Relaxed surfaces of Y2Cu15 (R-3m)

Miller indices refer to the conventional cell with roughly a = 5.0 Å, c = 32.3 Å. A slab's termination, or an adsorbate's site, needn't be the most stable one. Unless it was free, the lattice is the bulk crystal's, which may come from another functional.

A (0001) slab with H added as an adsorbate (Cu45HY6), relaxed in r2SCAN with the first 30 atoms held:
52
Lattice="0 8.6172 0 -7.4627 4.3086 0 0 0 24.7567" pbc="T T F"
Cu 0 0 6.377
Cu -2.488 4.309 6.377
Cu -4.975 8.617 6.377
Cu -3.731 2.154 7.08
Cu -1.244 2.154 7.08
Cu -4.975 4.309 7.08
Cu 0 4.309 7.08
Cu -6.219 6.463 7.08
Cu -3.731 6.463 7.08
Cu -1.244 6.463 7.08
Cu -2.488 8.617 7.08
Cu -6.219 10.772 7.08
Y 0 0 9.073
Cu -2.488 1.436 9.114
Cu -4.975 2.872 9.114
Cu 0 2.872 9.114
Y -2.488 4.309 9.073
Cu -4.975 5.745 9.114
Cu 0 5.745 9.114
Cu -2.488 7.181 9.114
Y -4.975 8.617 9.073
Cu -3.731 2.154 11.128
Cu -1.244 2.154 11.128
Cu -4.975 4.309 11.128
Cu 0 4.309 11.128
Cu -6.219 6.463 11.128
Cu -3.731 6.463 11.128
Cu -1.244 6.463 11.128
Cu -2.488 8.617 11.128
Cu -6.219 10.772 11.128
Cu -4.971 2.88 13.137
Y -7.45 4.316 13.128
Y -2.475 4.313 13.149
Cu -4.969 5.748 13.137
Cu -7.454 7.181 13.137
Cu -2.483 7.184 13.144
Y -4.965 8.626 13.149
Cu -0.025 5.767 13.157
Cu -2.481 10.021 13.157
Cu -1.255 2.184 15.158
Cu -5 4.304 15.174
Cu -0.006 4.311 15.163
Cu -6.236 6.443 15.174
Cu -3.75 6.452 15.157
Cu -1.249 6.463 15.237
Cu -2.49 8.613 15.237
Cu -6.199 10.747 15.158
Cu -3.732 10.766 15.163
Cu -7.444 4.32 15.882
Cu -2.508 4.301 15.851
Cu -4.992 8.603 15.851
H -1.397 7.81 16.332

A (0001) slab with H added as an adsorbate (Cu45HY6), relaxed in r2SCAN with the first 30 atoms held:
52
Lattice="0 8.6172 0 -7.4627 4.3086 0 0 0 24.7567" pbc="T T F"
Cu 0 0 6.377
Cu -2.488 4.309 6.377
Cu -4.975 8.617 6.377
Cu -3.731 2.154 7.08
Cu -1.244 2.154 7.08
Cu -4.975 4.309 7.08
Cu 0 4.309 7.08
Cu -6.219 6.463 7.08
Cu -3.731 6.463 7.08
Cu -1.244 6.463 7.08
Cu -2.488 8.617 7.08
Cu -6.219 10.772 7.08
Y 0 0 9.073
Cu -2.488 1.436 9.114
Cu -4.975 2.872 9.114
Cu 0 2.872 9.114
Y -2.488 4.309 9.073
Cu -4.975 5.745 9.114
Cu 0 5.745 9.114
Cu -2.488 7.181 9.114
Y -4.975 8.617 9.073
Cu -3.731 2.154 11.128
Cu -1.244 2.154 11.128
Cu -4.975 4.309 11.128
Cu 0 4.309 11.128
Cu -6.219 6.463 11.128
Cu -3.731 6.463 11.128
Cu -1.244 6.463 11.128
Cu -2.488 8.617 11.128
Cu -6.219 10.772 11.128
Cu -2.488 1.436 13.133
Cu -4.975 5.745 13.131
Cu 0 5.745 13.131
Cu -4.93 2.846 13.157
Cu -0.045 2.846 13.157
Y -7.449 4.301 13.16
Y -2.488 4.324 13.16
Cu -2.488 7.233 13.157
Y -4.989 8.609 13.16
Cu -3.731 2.154 15.239
Cu -1.245 2.154 15.239
Cu -4.97 4.309 15.16
Cu -0.006 4.309 15.16
Cu -6.221 6.458 15.16
Cu -3.734 6.468 15.16
Cu -1.241 6.468 15.16
Cu -2.488 8.618 15.239
Cu -6.216 10.767 15.16
Cu -7.427 4.288 15.872
Cu -2.488 4.35 15.872
Cu -5.011 8.597 15.872
H -2.488 1.436 16.195

A (0001) slab with H added as an adsorbate (Cu45HY6), relaxed in r2SCAN with the first 30 atoms held:
52
Lattice="0 8.6172 0 -7.4627 4.3086 0 0 0 24.7567" pbc="T T F"
Cu 0 0 6.377
Cu -2.488 4.309 6.377
Cu -4.975 8.617 6.377
Cu -3.731 2.154 7.08
Cu -1.244 2.154 7.08
Cu -4.975 4.309 7.08
Cu 0 4.309 7.08
Cu -6.219 6.463 7.08
Cu -3.731 6.463 7.08
Cu -1.244 6.463 7.08
Cu -2.488 8.617 7.08
Cu -6.219 10.772 7.08
Y 0 0 9.073
Cu -2.488 1.436 9.114
Cu -4.975 2.872 9.114
Cu 0 2.872 9.114
Y -2.488 4.309 9.073
Cu -4.975 5.745 9.114
Cu 0 5.745 9.114
Cu -2.488 7.181 9.114
Y -4.975 8.617 9.073
Cu -3.731 2.154 11.128
Cu -1.244 2.154 11.128
Cu -4.975 4.309 11.128
Cu 0 4.309 11.128
Cu -6.219 6.463 11.128
Cu -3.731 6.463 11.128
Cu -1.244 6.463 11.128
Cu -2.488 8.617 11.128
Cu -6.219 10.772 11.128
Cu -2.48 1.435 13.147
Cu -4.98 2.879 13.147
Cu -0.004 5.744 13.136
Cu -2.486 7.177 13.136
Y -4.983 8.604 13.143
Y -0.004 8.61 13.127
Y -2.494 4.297 13.157
Cu -4.996 5.756 13.152
Cu -7.442 7.168 13.152
Cu -3.73 2.156 15.175
Cu -1.26 2.186 15.179
Cu -4.939 4.31 15.179
Cu -6.226 6.451 15.242
Cu -3.72 6.473 15.159
Cu -1.221 6.503 15.174
Cu -7.46 8.632 15.159
Cu -2.489 8.622 15.164
Cu -6.214 10.773 15.164
Cu -4.969 8.628 15.846
Cu -2.472 4.336 15.858
Cu -0.007 8.605 15.899
H -6.722 5.591 16.553

A (0001) slab with H added as an adsorbate (Cu45HY6), relaxed in r2SCAN with the first 30 atoms held:
52
Lattice="0 8.6172 0 -7.4627 4.3086 0 0 0 24.7567" pbc="T T F"
Cu 0 0 6.377
Cu -2.488 4.309 6.377
Cu -4.975 8.617 6.377
Cu -3.731 2.154 7.08
Cu -1.244 2.154 7.08
Cu -4.975 4.309 7.08
Cu 0 4.309 7.08
Cu -6.219 6.463 7.08
Cu -3.731 6.463 7.08
Cu -1.244 6.463 7.08
Cu -2.488 8.617 7.08
Cu -6.219 10.772 7.08
Y 0 0 9.073
Cu -2.488 1.436 9.114
Cu -4.975 2.872 9.114
Cu 0 2.872 9.114
Y -2.488 4.309 9.073
Cu -4.975 5.745 9.114
Cu 0 5.745 9.114
Cu -2.488 7.181 9.114
Y -4.975 8.617 9.073
Cu -3.731 2.154 11.128
Cu -1.244 2.154 11.128
Cu -4.975 4.309 11.128
Cu 0 4.309 11.128
Cu -6.219 6.463 11.128
Cu -3.731 6.463 11.128
Cu -1.244 6.463 11.128
Cu -2.488 8.617 11.128
Cu -6.219 10.772 11.128
Cu -2.485 1.439 13.145
Cu -4.975 2.876 13.145
Cu -0.001 5.741 13.145
Cu -2.49 7.179 13.145
Y -4.973 8.621 13.15
Y -0.002 8.613 13.15
Y -2.488 4.309 13.169
Cu -5.012 5.766 13.156
Cu -7.426 7.16 13.156
Cu -1.26 2.166 15.173
Cu -4.957 4.301 15.173
Cu -0.018 4.317 15.173
Cu -6.219 6.463 15.249
Cu -3.715 6.451 15.173
Cu -1.229 6.489 15.184
Cu -2.488 8.617 15.175
Cu -3.746 10.745 15.184
Cu -6.219 10.772 15.175
Cu -7.443 4.342 15.884
Cu -2.488 4.309 15.867
Cu -4.994 8.584 15.884
H -6.219 6.463 16.774

A (0001) slab with S added as an adsorbate (Cu45SY6), relaxed in r2SCAN with the first 30 atoms held:
52
Lattice="0 8.6172 0 -7.4627 4.3086 0 0 0 24.7567" pbc="T T F"
Cu 0 0 6.377
Cu -2.488 4.309 6.377
Cu -4.975 8.617 6.377
Cu -3.731 2.154 7.08
Cu -1.244 2.154 7.08
Cu -4.975 4.309 7.08
Cu 0 4.309 7.08
Cu -6.219 6.463 7.08
Cu -3.731 6.463 7.08
Cu -1.244 6.463 7.08
Cu -2.488 8.617 7.08
Cu -6.219 10.772 7.08
Y 0 0 9.073
Cu -2.488 1.436 9.114
Cu -4.975 2.872 9.114
Cu 0 2.872 9.114
Y -2.488 4.309 9.073
Cu -4.975 5.745 9.114
Cu 0 5.745 9.114
Cu -2.488 7.181 9.114
Y -4.975 8.617 9.073
Cu -3.731 2.154 11.128
Cu -1.244 2.154 11.128
Cu -4.975 4.309 11.128
Cu 0 4.309 11.128
Cu -6.219 6.463 11.128
Cu -3.731 6.463 11.128
Cu -1.244 6.463 11.128
Cu -2.488 8.617 11.128
Cu -6.219 10.772 11.128
Cu -4.98 2.896 13.128
Y -2.455 4.298 13.148
Cu -4.941 5.764 13.147
Cu -7.445 7.165 13.128
Y -4.968 8.651 13.148
Y -7.453 4.314 13.231
Cu -0.036 5.778 13.154
Cu -2.47 7.191 13.167
Cu -2.477 10.005 13.154
Cu -3.725 2.186 15.146
Cu -7.432 8.607 15.146
Cu -1.235 2.189 15.155
Cu -4.959 4.325 15.178
Cu -6.197 6.469 15.178
Cu -3.722 6.468 15.178
Cu -6.185 10.762 15.155
Cu -1.223 6.402 15.258
Cu -2.53 8.665 15.258
Cu -2.489 4.277 15.862
Cu -5.003 8.631 15.862
Cu -7.301 4.402 16.027
S -1.511 7.745 17.021

A (0001) slab with S added as an adsorbate (Cu45SY6), relaxed in r2SCAN with the first 30 atoms held:
52
Lattice="0 8.6172 0 -7.4627 4.3086 0 0 0 24.7567" pbc="T T F"
Cu 0 0 6.377
Cu -2.488 4.309 6.377
Cu -4.975 8.617 6.377
Cu -3.731 2.154 7.08
Cu -1.244 2.154 7.08
Cu -4.975 4.309 7.08
Cu 0 4.309 7.08
Cu -6.219 6.463 7.08
Cu -3.731 6.463 7.08
Cu -1.244 6.463 7.08
Cu -2.488 8.617 7.08
Cu -6.219 10.772 7.08
Y 0 0 9.073
Cu -2.488 1.436 9.114
Cu -4.975 2.872 9.114
Cu 0 2.872 9.114
Y -2.488 4.309 9.073
Cu -4.975 5.745 9.114
Cu 0 5.745 9.114
Cu -2.488 7.181 9.114
Y -4.975 8.617 9.073
Cu -3.731 2.154 11.128
Cu -1.244 2.154 11.128
Cu -4.975 4.309 11.128
Cu 0 4.309 11.128
Cu -6.219 6.463 11.128
Cu -3.731 6.463 11.128
Cu -1.244 6.463 11.128
Cu -2.488 8.617 11.128
Cu -6.219 10.772 11.128
Cu -4.975 5.745 13.123
Cu 0 5.745 13.123
Cu -2.488 1.436 13.161
Cu -4.922 2.842 13.156
Cu -0.053 2.842 13.156
Y -7.448 4.3 13.175
Y -2.488 4.326 13.175
Cu -2.488 7.242 13.156
Y -4.99 8.609 13.175
Cu -3.784 2.185 15.231
Cu -1.191 2.185 15.231
Cu -5.028 4.324 15.162
Cu -3.719 6.41 15.162
Cu -1.257 6.41 15.162
Cu -6.179 6.501 15.162
Cu -7.41 8.633 15.162
Cu -2.488 8.556 15.231
Cu -6.259 10.809 15.162
Cu -0.004 0.002 15.911
Cu -2.488 4.304 15.911
Cu -4.971 8.62 15.911
S -2.488 1.436 16.907

A (0001) slab with S added as an adsorbate (Cu45SY6), relaxed in r2SCAN with the first 30 atoms held:
52
Lattice="0 8.6172 0 -7.4627 4.3086 0 0 0 24.7567" pbc="T T F"
Cu 0 0 6.377
Cu -2.488 4.309 6.377
Cu -4.975 8.617 6.377
Cu -3.731 2.154 7.08
Cu -1.244 2.154 7.08
Cu -4.975 4.309 7.08
Cu 0 4.309 7.08
Cu -6.219 6.463 7.08
Cu -3.731 6.463 7.08
Cu -1.244 6.463 7.08
Cu -2.488 8.617 7.08
Cu -6.219 10.772 7.08
Y 0 0 9.073
Cu -2.488 1.436 9.114
Cu -4.975 2.872 9.114
Cu 0 2.872 9.114
Y -2.488 4.309 9.073
Cu -4.975 5.745 9.114
Cu 0 5.745 9.114
Cu -2.488 7.181 9.114
Y -4.975 8.617 9.073
Cu -3.731 2.154 11.128
Cu -1.244 2.154 11.128
Cu -4.975 4.309 11.128
Cu 0 4.309 11.128
Cu -6.219 6.463 11.128
Cu -3.731 6.463 11.128
Cu -1.244 6.463 11.128
Cu -2.488 8.617 11.128
Cu -6.219 10.772 11.128
Y -2.492 4.316 13.133
Cu -7.451 7.161 13.145
Cu -7.45 10.038 13.124
Cu -2.476 10.033 13.145
Cu -4.968 11.471 13.124
Cu -5.024 5.744 13.169
Cu -2.463 7.223 13.169
Y -4.946 8.566 13.162
Y -7.453 12.91 13.221
Cu -1.334 2.31 15.127
Cu -6.151 10.654 15.133
Cu -4.919 4.27 15.15
Cu -1.238 6.395 15.15
Cu -3.738 6.474 15.167
Cu -7.414 8.606 15.152
Cu -3.746 10.724 15.152
Cu -6.277 6.377 15.325
Cu -2.384 8.624 15.325
Cu -2.519 4.363 15.869
Cu -4.945 8.565 15.865
Cu -7.244 12.548 16.006
S -0.727 1.259 16.946
